Relaxed surfaces of ScAsNa4 (P4/nmm)

Miller indices refer to the conventional cell with roughly a = 3.8 Å, c = 26.5 Å. A slab's termination, or an adsorbate's site, needn't be the most stable one. Unless it was free, the lattice is the bulk crystal's, which may come from another functional.

A (001) slab (2 As, 8 Na and 2 Sc atoms), relaxed in r2SCAN with the first 8 atoms held:
12
Lattice="3.7989 0 0 0 3.7989 0 0 0 39.5476" pbc="T T F"
Na 1.899 0 12.678
Na 0 1.899 15.295
Na 1.899 0 17.946
Na 0 1.899 20.61
As 0 1.899 23.501
Sc 1.899 0 23.817
Sc 0 1.899 26.226
As 1.899 0 26.543
Na 1.899 0 7.468
Na 0 1.899 10.055
Na 1.899 0 29.42
Na 0 1.899 32.008

A (001) slab (2 As, 8 Na and 2 Sc atoms), relaxed in r2SCAN with the first 8 atoms held:
12
Lattice="3.7989 0 0 0 3.7989 0 0 0 39.5821" pbc="T T F"
Na 0 1.899 12.678
Na 1.899 0 15.329
Na 0 1.899 17.993
As 0 1.899 20.884
Sc 1.899 0 21.201
Sc 0 1.899 23.61
As 1.899 0 23.926
Na 1.899 0 26.817
Na 0 1.899 7.43
Na 1.899 0 10.055
Na 0 1.899 29.427
Na 1.899 0 31.973

A (110) slab (8 As, 32 Na and 8 Sc atoms), relaxed in r2SCAN:
48
Lattice="5.3724 0 0 0 27.2987 0 0 0 22.9586" pbc="T T F"
As 4.029 1.497 7.284
As 1.343 25.802 7.284
Na 4.029 4.338 7.518
Na 1.343 22.961 7.518
Sc 1.343 1.128 7.6
Na 1.343 7.098 7.63
Na 4.029 9.716 7.626
Na 1.343 12.337 7.573
Na 4.029 14.961 7.573
Na 1.343 17.583 7.626
Na 4.029 20.201 7.63
Sc 4.029 26.17 7.6
Sc 4.029 1.222 10.097
Sc 1.343 26.077 10.097
As 1.343 1.519 10.17
Na 1.343 4.404 10.174
Na 4.029 7.027 10.156
Na 1.343 9.72 10.203
Na 4.029 12.353 10.163
Na 1.343 14.946 10.163
Na 4.029 17.579 10.203
Na 1.343 20.272 10.156
Na 4.029 22.895 10.174
As 4.029 25.78 10.17
As 4.029 1.519 12.788
Na 4.029 4.404 12.785
Na 1.343 7.027 12.803
Na 4.029 9.72 12.755
Na 1.343 12.353 12.796
Na 4.029 14.946 12.796
Na 1.343 17.579 12.755
Na 4.029 20.272 12.803
Na 1.343 22.895 12.785
As 1.343 25.78 12.788
Sc 1.343 1.222 12.862
Sc 4.029 26.077 12.862
Na 4.029 7.098 15.329
Na 1.343 9.716 15.333
Na 4.029 17.583 15.333
Na 1.343 20.201 15.329
Sc 4.029 1.128 15.359
Na 1.343 4.338 15.44
Na 4.029 12.337 15.386
Na 1.343 14.961 15.386
Na 4.029 22.961 15.44
Sc 1.343 26.17 15.359
As 1.343 1.497 15.675
As 4.029 25.802 15.675

A (111) slab (8 As, 32 Na and 8 Sc atoms), relaxed in r2SCAN:
48
Lattice="5.3724 0 0 2.6862 27.4306 0 0 0 25.3374" pbc="T T F"
Na 4.029 14.78 7.576
Na 6.716 17.392 7.874
Na 4.029 19.973 8.147
Na 6.716 22.721 8.313
As 6.716 25.577 8.344
As 1.343 1.131 8.649
Sc 4.029 25.916 8.696
Sc 4.029 0.727 8.924
Na 1.343 3.94 9.155
Na 4.029 6.696 9.541
Na 1.343 9.289 9.741
Na 4.029 11.819 9.897
Na 6.715 14.376 10.057
Na 4.029 17.05 10.414
Na 6.716 19.768 10.668
Na 4.029 22.384 10.956
As 4.029 25.262 11.212
Sc 6.716 25.569 11.17
Sc 1.343 0.565 11.418
As 4.029 0.861 11.522
Na 4.029 3.735 11.82
Na 1.343 6.384 12.064
Na 4.029 9.066 12.382
Na 1.343 11.652 12.597
Na 4.029 14.2 12.741
Na 6.715 16.786 12.956
Na 4.029 19.468 13.273
Na 6.716 22.117 13.517
As 6.715 24.991 13.815
Sc 4.029 25.287 13.92
As 1.343 0.591 14.125
Sc 4.029 0.283 14.168
Na 1.343 3.468 14.382
Na 4.029 6.084 14.67
Na 1.343 8.803 14.923
Na 4.029 11.477 15.28
Na 6.715 14.033 15.441
Na 4.029 16.563 15.596
Na 6.716 19.156 15.796
Na 4.029 21.913 16.182
Sc 6.715 25.126 16.413
Sc 4.029 27.366 16.642
As 4.029 24.722 16.688
As 4.029 0.275 16.994
Na 4.029 3.131 17.025
Na 1.343 5.879 17.191
Na 4.029 8.46 17.463
Na 1.343 11.072 17.761

A (1 1 10) slab (12 As, 48 Na and 12 Sc atoms), relaxed in r2SCAN with the first 36 atoms held:
72
Lattice="5.3724 0 0 0 38.2986 0 0 0 30.662" pbc="T T F"
Na 4.029 5.936 13.24
Na 4.029 9.719 13.194
Na 4.029 2.163 13.295
As 1.343 13.664 13.307
Sc 4.029 17.491 13.304
Na 4.029 36.712 13.375
Sc 4.029 13.889 13.529
As 1.343 17.716 13.526
Na 4.029 29.217 13.537
Na 4.029 32.967 13.458
Na 4.029 21.661 13.639
Na 4.029 25.444 13.592
Na 1.343 7.835 15.109
Na 1.343 0.279 15.21
Na 1.343 4.052 15.155
As 4.029 11.78 15.222
Sc 1.343 15.607 15.219
Na 1.343 34.828 15.29
Sc 1.343 12.005 15.443
As 4.029 15.832 15.44
Na 1.343 31.083 15.372
Na 1.343 23.56 15.507
Na 1.343 27.333 15.452
Na 1.343 19.777 15.553
Na 4.029 5.951 17.023
Na 4.029 2.168 17.07
As 1.343 9.896 17.136
Sc 4.029 13.723 17.133
Na 4.029 36.693 17.125
Na 4.029 32.944 17.204
Na 4.029 29.199 17.287
Sc 4.029 10.121 17.358
As 1.343 13.948 17.355
Na 4.029 21.676 17.422
Na 4.029 25.449 17.367
Na 4.029 17.893 17.468
Na 1.343 11.602 7.741
Na 1.343 15.233 7.838
As 1.343 17.606 9.376
Na 4.029 13.299 9.527
Na 4.029 9.564 9.586
Sc 4.029 17.654 9.877
Na 1.343 7.746 11.423
Na 1.343 11.532 11.371
As 4.029 15.52 11.366
Sc 1.343 19.248 11.445
As 4.029 19.716 11.518
Sc 1.343 15.772 11.592
Na 1.343 34.939 18.992
As 4.029 7.901 19.144
Sc 1.343 11.845 19.067
Na 1.343 31.189 19.06
Sc 1.343 8.362 19.216
Na 1.343 27.422 19.177
As 4.029 12.089 19.295
Na 1.343 16.115 19.268
Na 1.343 19.898 19.301
Na 1.343 23.664 19.277
Sc 4.029 9.962 20.787
Na 4.029 33.195 20.815
Na 4.029 14.392 21.048
Na 4.029 29.449 20.986
Na 4.029 18.129 21.144
Na 4.029 25.649 21.084
Na 4.029 21.904 21.161
As 1.343 10.014 21.283
Na 1.343 31.395 22.644
Na 1.343 12.467 22.724
Na 1.343 27.63 22.828
Na 1.343 16.167 22.922
Na 1.343 23.851 22.919
Na 1.343 20.039 22.985
